Relaxed surfaces of Ir3Se4Ga2 (P21/c)

Miller indices refer to the conventional cell with roughly a = 6.2 Å, b = 6.1 Å, c = 18.7 Å, beta = 115.5°. A slab's termination, or an adsorbate's site, needn't be the most stable one. Unless it was free, the lattice is the bulk crystal's, which may come from another functional.

A (001) slab (8 Ga, 12 Ir and 16 Se atoms), relaxed in r2SCAN:
36
Lattice="6.1629 0 0 0 6.1754 0 0 0 30.1462" pbc="T T F"
Se 2.225 3.328 7.215
Ga 0.957 0.106 7.708
Ir 0.088 2.343 7.868
Se 4.001 1.445 8.14
Ir 3.122 5.322 8.113
Se 5.46 4.598 8.61
Se 0.789 1.952 10.106
Ga 2.281 4.904 10.342
Ir 3.17 1.112 10.395
Ir 0.09 4.088 11.051
Ga 5.3 0.279 11.191
Se 3.887 3.259 11.432
Se 2.437 0.655 12.811
Se 0.899 3.685 13.218
Ir 0.092 5.92 13.455
Ir 3.103 2.881 13.83
Ga 3.98 5.216 14.045
Se 5.304 1.879 14.316
Se 0.859 5.761 15.83
Ga 2.183 2.425 16.102
Ir 3.06 4.76 16.317
Ir 6.071 1.72 16.691
Se 5.264 3.956 16.928
Se 3.726 0.81 17.335
Se 2.276 4.382 18.714
Ga 0.863 1.186 18.956
Ir 6.073 3.553 19.095
Ir 2.993 0.354 19.751
Ga 3.882 2.736 19.804
Se 5.374 5.689 20.04
Se 0.703 3.042 21.536
Se 2.162 0.021 22.006
Ir 3.041 2.319 22.033
Ir 6.075 5.297 22.279
Ga 5.206 1.36 22.438
Se 3.938 4.312 22.931

A (100) slab (16 Ga, 24 Ir and 32 Se atoms), relaxed in r2SCAN:
72
Lattice="6.1629 0 0 0 18.956 0 0 0 24.1183" pbc="T T F"
Se 5.154 9.342 7.218
Se 4.091 18.82 7.218
Se 5.442 3.084 7.319
Se 3.613 6.154 7.275
Se 3.802 12.562 7.319
Se 5.631 15.632 7.275
Ir 0.003 0.792 7.989
Ir 3.115 3.908 8.001
Ir 3.078 10.27 7.989
Ir 6.129 13.386 8.001
Ir 5.846 7.198 8.09
Ir 3.399 16.676 8.09
Se 2.266 1.68 8.238
Se 0.816 11.158 8.238
Ga 0.829 4.825 8.317
Ga 2.062 7.966 8.288
Ga 2.253 14.303 8.317
Ga 1.019 17.444 8.288
Ga 5.258 1.523 10.123
Ga 3.883 4.684 10.142
Ga 3.987 11.001 10.123
Ga 5.362 14.162 10.142
Se 5.249 7.829 10.201
Se 3.995 17.307 10.201
Ir 2.971 2.295 10.453
Ir 0.111 11.773 10.453
Ir 6.06 5.632 10.613
Ir 3.031 8.744 10.57
Ir 3.184 15.11 10.613
Ir 0.051 18.222 10.57
Se 0.621 3.278 11.096
Se 2.268 6.364 11.128
Se 2.46 12.756 11.096
Se 0.813 15.842 11.128
Se 2.245 0.1 11.318
Se 0.836 9.578 11.318
Se 3.918 2.389 12.8
Se 5.327 11.867 12.8
Se 5.35 5.603 12.99
Se 3.703 8.69 13.022
Se 3.895 15.081 12.99
Se 5.541 18.168 13.022
Ir 6.112 3.223 13.548
Ir 2.979 6.335 13.505
Ir 3.132 12.701 13.548
Ir 0.103 15.813 13.505
Ir 3.192 0.194 13.665
Ir 6.052 9.672 13.665
Se 2.168 4.138 13.918
Se 0.914 13.616 13.918
Ga 0.905 0.966 13.995
Ga 0.801 7.283 13.976
Ga 2.176 10.444 13.995
Ga 2.28 16.761 13.976
Ga 5.144 4.001 15.83
Ga 3.91 7.143 15.802
Ga 4.1 13.479 15.83
Ga 5.334 16.621 15.802
Se 3.897 0.81 15.88
Se 5.347 10.288 15.88
Ir 2.764 4.769 16.028
Ir 0.317 14.247 16.028
Ir 6.159 1.697 16.129
Ir 0.034 8.059 16.117
Ir 3.085 11.175 16.129
Ir 3.048 17.537 16.117
Se 0.532 5.813 16.843
Se 2.361 8.884 16.799
Se 2.55 15.291 16.843
Se 0.721 18.362 16.799
Se 2.072 2.626 16.9
Se 1.009 12.104 16.9

A (101) slab (24 Ga, 36 Ir and 48 Se atoms), relaxed in r2SCAN:
108
Lattice="6.1629 0 0 0 22.1774 0 0 0 30.7173" pbc="T T F"
Se 3.083 5.014 6.37
Se 5.42 2.384 7.732
Ga 2.664 7.042 7.731
Ir 4.793 5.453 8.062
Ir 3.077 3.41 8.263
Ga 0.79 4.187 8.499
Se 4.067 21.532 8.631
Ir 6.149 0.437 9.141
Se 5.216 7.607 9.133
Se 2.259 1.362 9.152
Se 5.635 18.495 9.498
Ir 2.936 8.473 9.712
Se 0.847 9.701 9.986
Ir 3.39 19.694 10.031
Ga 1.013 20.475 10.044
Ga 3.916 4.611 10.264
Se 3.802 15.568 10.265
Ir 6.137 5.722 10.396
Ir 6.131 16.524 10.778
Se 2.271 6.512 10.855
Se 5.203 12.499 10.935
Ga 2.26 17.467 10.858
Ga 5.284 1.651 11.051
Ir 3.025 2.524 11.208
Se 0.681 3.568 11.538
Ir 3.116 13.537 11.517
Se 0.824 14.426 11.557
Se 3.698 9.384 11.907
Se 3.99 20.812 11.929
Ir 0.053 21.754 12.072
Ir 6.04 10.469 12.207
Ga 2.141 11.384 12.361
Se 2.237 0.577 12.537
Se 5.392 6.376 12.7
Ga 5.355 17.779 12.678
Ir 3.178 18.811 12.896
Ir 2.979 7.188 13.07
Ga 0.809 8.338 13.18
Se 0.812 19.632 13.255
Se 3.932 3.213 13.403
Ga 3.999 14.742 13.431
Ir 0.121 15.566 13.557
Ir 6.145 4.223 13.873
Se 2.457 16.65 13.955
Se 2.18 5.225 14.095
Se 5.233 11.645 14.122
Se 5.537 0.173 14.447
Ir 3.036 12.65 14.38
Ir 3.183 1.246 14.744
Ga 0.908 2.148 14.917
Se 0.814 13.616 14.902
Ga 3.887 8.59 14.992
Ir 6.055 9.688 15.147
Se 3.889 19.374 15.21
Se 2.274 10.498 15.507
Ir 0.107 20.184 15.57
Ga 2.276 21.282 15.726
Ga 5.255 5.546 15.8
Se 5.349 16.256 15.816
Ir 2.98 6.448 15.973
Se 0.626 7.521 16.27
Ir 3.127 17.222 16.337
Se 3.983 2.47 16.622
Se 0.93 18.227 16.596
Ir 0.018 3.472 16.845
Se 3.706 13.221 16.763
Ir 6.042 14.306 17.161
Se 2.231 4.481 17.315
Ga 2.164 15.13 17.287
Se 5.35 10.239 17.462
Ga 5.354 21.534 17.538
Ir 3.184 0.506 17.648
Ir 2.985 11.061 17.821
Se 0.771 1.318 18.018
Ga 0.808 12.093 18.039
Se 3.926 7.117 18.181
Ga 4.022 18.488 18.357
Ir 0.123 19.403 18.51
Ir 6.11 8.117 18.646
Se 2.173 9.06 18.788
Se 2.465 20.488 18.81
Se 5.482 4.126 19.179
Se 5.338 15.445 19.16
Ir 3.047 16.335 19.2
Ir 3.138 5.17 19.509
Ga 0.879 6.043 19.666
Se 0.96 17.373 19.782
Se 3.892 1.182 19.862
Ga 3.903 12.405 19.859
Ir 0.032 13.347 19.939
Ir 0.026 1.972 20.321
Ga 2.247 3.083 20.454
Se 2.361 14.304 20.452
Ga 5.15 9.397 20.674
Ir 2.773 10.178 20.686
Se 5.316 20.171 20.731
Ir 3.227 21.398 21.005
Se 0.528 11.377 21.219
Se 0.947 0.088 21.584
Se 3.904 6.332 21.565
Ir 0.014 7.258 21.577
Se 2.096 8.34 22.086
Ga 5.373 3.507 22.218
Ir 3.086 4.284 22.454
Ir 1.37 2.241 22.656
Ga 3.499 0.653 22.986
Se 0.743 5.31 22.985
Se 3.08 2.68 24.348

A (103) slab (32 Ga, 48 Ir and 64 Se atoms), relaxed in r2SCAN:
144
Lattice="6.1629 0 0 0 31.3953 0 0 0 31.2171" pbc="T T F"
Se 3.066 3.427 6.702
Ga 2.647 5.775 7.332
Ir 4.804 4.355 8.149
Se 6.134 21.914 8.396
Se 5.187 6.725 8.486
Se 0.796 8.985 8.749
Se 5.417 1.382 8.772
Ir 2.954 7.749 8.764
Ir 3.071 2.499 9
Ga 0.802 3.336 8.984
Ga 0.409 24.226 9.116
Ir 4.422 22.81 9.904
Ir 6.132 5.377 10.299
Se 4.019 25.173 10.31
Se 3.832 19.824 10.432
Se 2.249 0.843 10.481
Ga 3.915 4.268 10.511
Se 2.268 6.261 10.488
Se 2.216 27.385 10.487
Se 4.04 30.217 10.516
Se 3.754 9.269 10.56
Ir 6.109 10.209 10.607
Ir 0.131 26.154 10.607
Ir 0.006 20.938 10.677
Ga 2.276 21.759 10.697
Ir 6.12 31.385 10.738
Ga 2.115 11.208 10.812
Se 5.241 12.13 11.906
Ir 3.022 2.59 12.069
Se 0.684 3.688 12.067
Se 0.855 14.214 12.1
Se 5.203 17.183 12.09
Se 0.842 19.239 12.114
Ir 3.113 23.76 12.087
Ga 5.28 1.713 12.201
Ir 2.962 13.035 12.168
Se 5.366 6.68 12.3
Ga 0.786 8.646 12.259
Ir 3.131 18.362 12.345
Ga 5.331 22.666 12.251
Se 0.812 24.64 12.298
Ga 0.935 29.64 12.253
Ir 2.985 7.589 12.401
Ir 3.203 28.736 12.384
Se 5.539 27.631 12.456
Ir 6.05 10.626 13.591
Ir 0.053 0.05 13.801
Ga 3.926 9.499 13.8
Se 2.272 11.485 13.821
Ga 2.145 16.579 13.823
Ga 3.979 20.076 13.831
Ir 0.072 20.95 13.751
Se 2.412 22.039 13.799
Se 4.015 30.422 13.846
Se 2.26 1.114 13.929
Se 3.936 3.917 13.934
Ir 6.044 15.627 13.92
Se 2.187 6.05 14.002
Se 3.709 14.577 14.025
Ga 2.273 27.025 13.994
Ir 6.145 5.039 14.085
Se 3.863 25.045 14.106
Ir 0.104 25.912 14.243
Ir 2.977 7.818 15.398
Se 0.621 8.932 15.365
Se 5.25 17.333 15.396
Ir 3.04 18.357 15.37
Ga 5.252 6.906 15.507
Ga 0.796 13.892 15.522
Se 0.825 19.427 15.548
Ir 3.202 28.916 15.457
Se 5.346 11.897 15.618
Se 0.816 29.792 15.599
Ga 0.911 3.388 15.711
Se 5.337 22.263 15.669
Ga 5.367 27.798 15.695
Ir 3.186 2.476 15.819
Ir 2.961 12.774 15.76
Ir 3.123 23.333 15.847
Se 0.913 24.356 15.821
Se 5.542 1.362 15.853
Ir 6.059 15.778 16.974
Ir 0.018 5.255 17.132
Se 2.299 16.644 17.111
Se 3.976 4.244 17.215
Ga 3.89 14.664 17.223
Se 2.454 27.112 17.192
Se 2.227 6.377 17.283
Se 3.903 9.18 17.288
Ir 0.119 26.063 17.297
Ga 2.237 0.795 17.417
Ir 6.11 10.244 17.416
Se 2.148 11.267 17.371
Se 3.751 19.65 17.418
Ga 2.184 21.613 17.386
Ga 4.018 25.11 17.394
Se 3.891 30.204 17.396
Ir 6.091 20.74 17.466
Ir 0.113 31.063 17.626
Ir 3.178 2.705 18.816
Ir 2.96 12.954 18.833
Se 0.623 14.058 18.761
Se 0.797 3.614 18.918
Se 5.351 17.05 18.919
Ir 3.032 23.327 18.872
Ga 5.377 1.648 18.958
Ga 0.883 8.581 19.016
Ga 5.228 12.05 18.964
Ga 0.832 19.023 18.966
Ir 3.201 28.654 19.049
Ir 3.141 7.704 19.148
Ir 3.05 17.929 19.13
Se 5.321 22.45 19.103
Se 0.96 24.506 19.127
Se 5.308 27.476 19.117
Se 5.479 6.606 19.15
Se 0.922 29.559 19.312
Ga 4.048 30.482 20.406
Ir 0.042 10.304 20.479
Ga 3.887 19.93 20.52
Ir 6.157 20.752 20.541
Ir 0.054 0.085 20.61
Ir 6.032 15.536 20.61
Se 2.409 1.025 20.658
Se 3.895 4.033 20.729
Ga 2.248 6.026 20.706
Se 3.913 9.451 20.736
Se 2.123 11.472 20.701
Se 3.947 14.305 20.73
Se 2.331 21.865 20.785
Ir 0.031 4.918 20.918
Se 2.144 16.517 20.907
Ir 1.741 18.879 21.313
Ga 5.754 17.464 22.101
Ga 5.361 6.959 22.233
Ir 3.092 7.795 22.217
Se 0.746 8.912 22.445
Se 5.366 1.31 22.468
Ir 3.209 2.545 22.453
Se 0.975 3.57 22.731
Se 0.029 19.776 22.821
Ir 1.359 5.939 23.068
Ga 3.516 4.519 23.885
Se 3.097 6.867 24.515
